Relaxed structures: In0.125Ga0.875As/Al0.625Ga0.375As on GaAs(001)

Each layer is strained to the substrate's lattice, and an alloy is one quasirandom cell.

A superlattice of the two layers (Al17As48Ga27In4), relaxed in r2SCAN:
96
Lattice="7.9917 0 0 0 7.9917 0 0 0 34.2754" pbc="T T T"
Ga 0.024 4.019 0.715
Ga 3.975 4.016 0.727
In 0.025 7.976 0.71
Ga 3.968 7.972 0.73
As 5.999 4.092 2.091
As 1.997 4 2.189
As 5.904 7.895 2.172
As 2.083 0.003 2.271
In 5.985 2.018 3.629
Ga 2.012 5.98 3.647
Ga 5.98 5.975 3.636
Ga 2.016 2.018 3.651
As 0.089 1.998 5.136
As 3.998 5.978 5.076
As 7.99 5.992 5.055
As 3.914 2.006 5.156
Ga 0.016 4.011 6.511
Ga 3.985 4.009 6.512
Ga 0.015 7.975 6.512
Ga 3.983 7.972 6.514
As 2.013 4.009 7.923
As 5.983 3.996 7.902
As 1.999 7.978 7.944
As 5.994 7.991 7.923
Ga 2.014 2.012 9.334
Ga 5.979 2.011 9.334
Ga 2.013 5.981 9.334
Ga 5.977 5.98 9.332
As 0.002 2.085 10.711
As 0.01 5.911 10.69
As 3.996 1.994 10.791
As 3.982 5.996 10.77
Ga 0.021 4.012 12.195
Ga 3.983 4.009 12.199
In 0.023 7.981 12.219
Ga 3.978 7.977 12.212
As 5.998 4.082 13.574
As 2.003 3.996 13.657
As 5.898 7.899 13.675
As 2.097 0.005 13.759
Ga 2.026 2.025 15.133
In 5.982 2.023 15.133
Ga 2.019 5.971 15.122
Ga 5.974 5.964 15.12
As 0.001 5.988 16.525
As 0.102 2 16.622
As 3.995 5.968 16.569
As 3.908 2.014 16.663
Al 0.02 4.015 17.985
Ga 3.978 4.013 18.034
Al 0.021 7.969 17.978
Al 3.978 7.967 17.997
As 1.984 4.017 19.444
As 6.008 3.998 19.401
As 1.994 7.966 19.426
As 5.999 7.987 19.383
Al 1.994 1.994 20.819
Al 5.996 1.994 20.807
Al 5.997 5.995 20.814
Al 1.995 5.995 20.86
As 3.999 1.997 22.222
As 7.987 1.994 22.228
As 4.007 5.995 22.239
As 7.979 5.997 22.245
Al 7.99 0.004 23.647
Ga 3.998 3.993 23.648
Ga 7.988 3.993 23.649
Ga 4 0.003 23.65
As 1.994 0.001 25.057
As 5.998 0.002 25.059
As 1.996 3.996 25.062
As 5.993 3.994 25.065
Al 1.993 1.995 26.467
Ga 5.993 1.995 26.472
Al 1.993 5.997 26.468
Ga 5.993 5.997 26.473
As 3.993 1.985 27.872
As 7.99 1.996 27.89
As 0 5.998 27.895
As 3.992 6.008 27.877
Al 4.002 0.005 29.309
Al 7.983 0.005 29.313
Ga 3.999 3.993 29.258
Al 7.981 3.993 29.3
As 2 0.013 30.72
As 5.989 0.005 30.742
As 2.016 3.986 30.679
As 5.968 3.994 30.7
Al 2.019 2.019 32.132
Al 5.968 2.018 32.142
Al 2.017 5.977 32.087
Al 5.966 5.977 32.131
As 0.002 2.098 33.496
As 0.018 5.899 33.454
As 3.989 1.998 33.596
As 3.966 5.994 33.555
